Relaxed structures from a DFT study of C on Si's site next to Hf on Si's site in Si3N4 (P63/m)

They can include metastable forms, forms that only their symmetry keeps from distorting, and reference structures, such as a clean host or a free molecule. Many lattices were held, and may come from another functional. Learned potentials proposed many of the starting structures, and made any amorphous part.

A supercell with the defect (1 C, 1 Hf, 48 N and 34 Si atoms), relaxed in r2SCAN:
84
Lattice="3.8027 -6.5865 -5.8122 3.8027 6.5865 -5.8122 7.6055 0 5.8122" pbc="T T T"
N 6.26 -1.982 -9.478
N 6.567 2.145 -9.523
Si 10.055 -1.155 -8.101
Si 7.367 2.593 -8.077
Si 5.405 -1.539 -8.03
N 6.452 2.066 -6.775
Si 7.834 -2.616 -6.57
N 6.233 -1.95 -6.554
N 10.023 -0.203 -6.62
Si 5.081 1.084 -6.604
Si 9.795 1.528 -6.544
N 5.179 -4.531 -5.101
Si 3.569 -3.894 -5.115
N 3.801 -2.189 -5.062
N 11.423 -2.177 -5.1
N 8.621 -2.124 -5.103
Si 5.393 -1.514 -5.088
Si 13.017 -1.513 -5.101
Si 10.044 -1.128 -5.126
N 5.18 0.207 -5.083
N 12.787 0.205 -5.115
N 8.966 2.006 -5.11
Hf 7.051 2.97 -5.105
N 4.945 4.097 -5.096
N 7.619 4.925 -5.091
N 6.292 6.426 -3.854
Si 6.026 -4.997 -3.683
N 10.001 -0.193 -3.653
Si 12.748 1.148 -3.663
Si 9.783 1.54 -3.663
Si 4.042 3.849 -3.686
N 7.618 -4.348 -3.648
N 10.395 -4.338 -3.592
Si 7.824 -2.625 -3.639
N 6.218 -1.956 -3.616
Si 5.093 1.095 -3.572
N 3.736 2.142 -3.573
N 11.392 2.216 -3.631
N 2.397 -0.25 -3.546
N 6.444 2.111 -3.41
N 7.626 4.386 -2.265
N 5.17 -4.666 -2.231
Si 11.197 -3.901 -2.151
N 8.628 -2.152 -2.179
N 11.421 -2.202 -2.168
Si 10.043 -1.145 -2.187
N 12.731 0.151 -2.248
N 8.95 1.948 -2.177
N 4.823 4.459 -2.235
Si 9.223 5.084 -2.183
N 3.802 -2.272 -2.094
Si 5.385 -1.546 -2.141
Si 2.445 -1.198 -2.065
N 5.129 0.159 -2.108
Si 7.384 2.666 -2.127
N 7.592 -4.375 -0.753
N 11.336 2.139 -0.772
Si 8.962 -5.422 -0.737
N 10.364 -4.397 -0.732
Si 7.832 -2.668 -0.719
N 6.253 -1.944 -0.699
N 9.986 -0.23 -0.703
Si 5.214 1.217 -0.724
Si 9.766 1.486 -0.722
Si 2.227 1.586 -0.698
N 3.82 2.243 -0.734
N 6.589 2.246 -0.679
Si 11.636 3.843 -0.686
N 10.056 4.619 -0.729
N 2.483 -0.172 -0.519
N 8.631 -2.178 0.744
Si 5.509 -1.348 0.739
C 2.88 -0.693 0.722
N 5.385 0.35 0.743
Si 10.024 -1.16 0.768
N 8.946 1.918 0.756
Si 7.402 2.699 0.764
Si 7.832 -2.664 2.205
N 6.261 -1.922 2.178
Si 5.218 1.226 2.2
Si 9.78 1.471 2.212
N 5.206 0.224 3.618
N 8.625 -2.166 3.679
N 8.953 1.915 3.672

A supercell with the defect (1 C, 1 Hf, 48 N and 34 Si atoms), relaxed in HSE06:
84
Lattice="3.8027 -6.5865 -5.8122 3.8027 6.5865 -5.8122 7.6055 0 5.8122" pbc="T T T"
N 6.259 -1.985 -9.478
N 6.565 2.147 -9.523
Si 10.058 -1.153 -8.103
Si 7.365 2.594 -8.078
Si 5.405 -1.542 -8.031
N 6.449 2.07 -6.774
Si 7.836 -2.615 -6.57
N 6.233 -1.952 -6.555
N 10.024 -0.202 -6.621
Si 5.079 1.082 -6.604
Si 9.794 1.53 -6.542
N 5.178 -4.531 -5.1
Si 3.567 -3.893 -5.115
N 3.801 -2.189 -5.062
N 11.423 -2.178 -5.101
N 8.622 -2.124 -5.103
Si 5.393 -1.515 -5.089
Si 13.017 -1.515 -5.101
Si 10.046 -1.127 -5.127
N 5.18 0.205 -5.082
N 12.788 0.204 -5.114
N 8.964 2.007 -5.109
Hf 7.046 2.972 -5.105
N 4.943 4.096 -5.096
N 7.614 4.924 -5.091
N 6.3 6.428 -3.858
Si 6.027 -4.994 -3.683
N 10.003 -0.192 -3.654
Si 12.746 1.147 -3.662
Si 9.782 1.541 -3.663
Si 4.043 3.847 -3.685
N 7.619 -4.347 -3.648
N 10.396 -4.341 -3.593
Si 7.826 -2.625 -3.639
N 6.219 -1.958 -3.618
Si 5.091 1.094 -3.572
N 3.735 2.141 -3.571
N 11.391 2.216 -3.631
N 2.396 -0.251 -3.544
N 6.44 2.115 -3.413
N 7.626 4.385 -2.267
N 5.169 -4.667 -2.231
Si 11.197 -3.902 -2.151
N 8.629 -2.153 -2.179
N 11.421 -2.203 -2.168
Si 10.045 -1.145 -2.187
N 12.732 0.15 -2.247
N 8.949 1.949 -2.177
N 4.824 4.462 -2.236
Si 9.223 5.082 -2.184
N 3.803 -2.272 -2.094
Si 5.385 -1.547 -2.142
Si 2.448 -1.198 -2.062
N 5.131 0.158 -2.108
Si 7.382 2.667 -2.128
N 7.592 -4.375 -0.753
N 11.335 2.136 -0.773
Si 8.961 -5.423 -0.737
N 10.363 -4.398 -0.733
Si 7.832 -2.668 -0.719
N 6.253 -1.945 -0.7
N 9.985 -0.23 -0.703
Si 5.213 1.216 -0.724
Si 9.765 1.486 -0.722
Si 2.229 1.59 -0.696
N 3.821 2.245 -0.734
N 6.59 2.244 -0.679
Si 11.636 3.839 -0.687
N 10.055 4.616 -0.731
N 2.491 -0.169 -0.512
N 8.631 -2.178 0.745
Si 5.506 -1.35 0.738
C 2.886 -0.684 0.723
N 5.382 0.349 0.743
Si 10.025 -1.16 0.768
N 8.947 1.92 0.757
Si 7.402 2.699 0.764
Si 7.833 -2.663 2.206
N 6.26 -1.924 2.177
Si 5.217 1.224 2.201
Si 9.779 1.472 2.213
N 5.205 0.222 3.619
N 8.626 -2.164 3.681
N 8.954 1.917 3.674

A supercell with the defect (1 C, 1 Hf, 48 N and 34 Si atoms), relaxed in PBEsol:
84
Lattice="3.8027 -6.5865 -5.8122 3.8027 6.5865 -5.8122 7.6055 0 5.8122" pbc="T T T"
N 6.274 -1.99 -9.479
N 6.551 2.141 -9.523
Si 10.067 -1.136 -8.105
Si 7.352 2.593 -8.077
Si 5.414 -1.555 -8.031
N 6.44 2.059 -6.769
Si 7.853 -2.621 -6.571
N 6.244 -1.963 -6.555
N 10.026 -0.188 -6.621
Si 5.068 1.069 -6.6
Si 9.785 1.546 -6.541
N 5.168 -4.524 -5.102
Si 3.552 -3.893 -5.115
N 3.802 -2.191 -5.06
N 11.423 -2.177 -5.1
N 8.636 -2.122 -5.103
Si 5.401 -1.532 -5.088
Si 13.023 -1.526 -5.1
Si 10.055 -1.113 -5.128
N 5.174 0.19 -5.083
N 12.778 0.193 -5.114
N 8.948 2.027 -5.11
Hf 7.032 2.976 -5.105
N 4.976 4.108 -5.097
N 7.614 4.921 -5.091
N 6.296 6.433 -3.857
Si 6.019 -4.987 -3.683
N 10.004 -0.176 -3.655
Si 12.734 1.136 -3.662
Si 9.774 1.56 -3.664
Si 4.062 3.85 -3.686
N 7.618 -4.352 -3.649
N 10.377 -4.337 -3.591
Si 7.842 -2.63 -3.639
N 6.229 -1.97 -3.617
Si 5.082 1.079 -3.574
N 3.737 2.147 -3.576
N 11.389 2.219 -3.629
N 2.409 -0.237 -3.543
N 6.432 2.107 -3.414
N 7.627 4.388 -2.266
N 5.16 -4.662 -2.231
N 11.423 -2.202 -2.167
N 8.644 -2.148 -2.179
Si 10.057 -1.13 -2.188
N 12.721 0.138 -2.247
N 8.941 1.961 -2.176
N 4.837 4.466 -2.236
Si 9.23 5.068 -2.182
Si 11.181 -3.899 -2.15
N 3.803 -2.277 -2.091
Si 5.392 -1.565 -2.142
Si 2.461 -1.182 -2.059
N 5.119 0.141 -2.109
Si 7.368 2.673 -2.129
N 7.589 -4.374 -0.754
N 11.337 2.145 -0.77
Si 8.948 -5.435 -0.738
N 10.346 -4.401 -0.732
Si 7.85 -2.668 -0.72
N 6.263 -1.957 -0.7
N 9.996 -0.215 -0.702
Si 5.207 1.202 -0.726
Si 9.76 1.502 -0.721
Si 2.222 1.595 -0.699
N 3.82 2.24 -0.738
N 6.572 2.25 -0.679
Si 11.655 3.846 -0.688
N 10.069 4.612 -0.728
N 2.487 -0.165 -0.515
N 8.646 -2.173 0.745
Si 5.509 -1.37 0.738
C 2.875 -0.693 0.723
N 5.392 0.336 0.742
Si 10.037 -1.145 0.77
N 8.935 1.926 0.757
Si 7.385 2.701 0.765
Si 7.849 -2.663 2.206
N 6.269 -1.936 2.18
Si 5.209 1.21 2.199
Si 9.774 1.486 2.211
N 5.199 0.209 3.618
N 8.639 -2.155 3.679
N 8.941 1.92 3.672

A supercell with the defect (1 C, 1 Hf, 48 N and 34 Si atoms), relaxed in RPBE:
84
Lattice="3.8027 -6.5865 -5.8122 3.8027 6.5865 -5.8122 7.6055 0 5.8122" pbc="T T T"
N 6.273 -1.983 -9.479
N 6.557 2.135 -9.524
Si 10.063 -1.139 -8.103
Si 7.356 2.588 -8.078
Si 5.413 -1.551 -8.031
N 6.452 2.044 -6.771
Si 7.849 -2.619 -6.571
N 6.244 -1.956 -6.555
N 10.024 -0.191 -6.62
Si 5.07 1.07 -6.601
Si 9.788 1.541 -6.541
N 5.17 -4.526 -5.102
Si 3.555 -3.895 -5.115
N 3.802 -2.191 -5.059
N 11.424 -2.176 -5.101
N 8.63 -2.118 -5.103
Si 5.401 -1.528 -5.088
Si 13.023 -1.522 -5.101
Si 10.052 -1.115 -5.127
N 5.177 0.193 -5.082
N 12.783 0.195 -5.115
N 8.953 2.019 -5.11
Hf 7.038 2.973 -5.105
N 4.97 4.123 -5.096
N 6.283 6.43 -3.853
Si 6.02 -4.99 -3.683
N 10 -0.18 -3.654
Si 12.737 1.137 -3.662
Si 9.776 1.555 -3.664
Si 4.058 3.854 -3.687
N 7.619 -4.352 -3.65
N 10.381 -4.335 -3.591
Si 7.839 -2.628 -3.639
N 6.229 -1.964 -3.616
Si 5.083 1.08 -3.573
N 3.738 2.148 -3.577
N 11.391 2.218 -3.629
N 2.404 -0.239 -3.545
N 6.441 2.093 -3.413
N 7.626 4.386 -2.269
N 5.162 -4.666 -2.23
N 11.423 -2.203 -2.165
N 8.64 -2.144 -2.179
Si 10.055 -1.131 -2.188
N 12.719 0.139 -2.248
N 8.943 1.955 -2.176
N 4.832 4.47 -2.236
Si 9.229 5.071 -2.183
Si 11.185 -3.901 -2.149
N 3.802 -2.279 -2.09
Si 5.39 -1.563 -2.141
Si 2.457 -1.184 -2.062
N 5.118 0.143 -2.106
Si 7.372 2.669 -2.128
N 7.591 -4.374 -0.755
N 11.339 2.147 -0.767
Si 8.953 -5.434 -0.738
N 10.352 -4.404 -0.732
Si 7.848 -2.668 -0.72
N 6.263 -1.955 -0.7
N 9.991 -0.217 -0.702
Si 5.209 1.204 -0.726
Si 9.761 1.5 -0.72
Si 2.22 1.592 -0.7
N 3.819 2.24 -0.736
N 6.575 2.251 -0.68
Si 11.652 3.85 -0.686
N 10.068 4.618 -0.728
N 2.472 -0.168 -0.52
N 8.642 -2.171 0.745
N 3.816 -1.66 0.72
Si 5.514 -1.363 0.738
C 2.869 -0.694 0.722
N 5.408 0.341 0.742
Si 10.035 -1.147 0.769
N 8.934 1.921 0.756
Si 7.388 2.701 0.765
Si 7.847 -2.663 2.206
N 6.269 -1.933 2.179
Si 5.213 1.213 2.2
Si 9.774 1.483 2.211
N 5.204 0.211 3.617
N 8.634 -2.153 3.679
N 8.941 1.914 3.671
